Relaxed point defects in WReSiB (Cmcm)

Each is one defect in a periodic cell, named by the atoms that it adds and removes. Nearby atoms may have rearranged, and its site needn't be the most stable one. Unless it was free, the lattice is the bulk crystal's, which may come from another functional.

One interstitial H atom (B4HRe4Si4W4), relaxed in r2SCAN with the lattice free:
17
Lattice="1.5645 -10.0452 0.0001 1.5602 10.0446 3.0754 -3.1205 -20.0891 0.0001" pbc="T T T"
Si -1.548 -24.469 0.776
W -1.593 -21.256 0.776
B 0.003 -19.545 0.776
Re 0.003 -16.985 0.776
Si -0.001 -14.424 0.776
H -1.561 -12.342 0.776
W 0.035 -11.211 0.776
B 1.565 -9.456 0.776
Re 1.569 -6.934 0.776
Re -1.555 -13.278 2.344
B -1.559 -10.5 2.316
W 0.003 -8.788 2.313
Si 0.005 -5.774 2.309
Re 0.005 -3.234 2.283
B 0.001 -0.455 2.31
W 1.563 1.257 2.314
Si 1.565 4.271 2.318
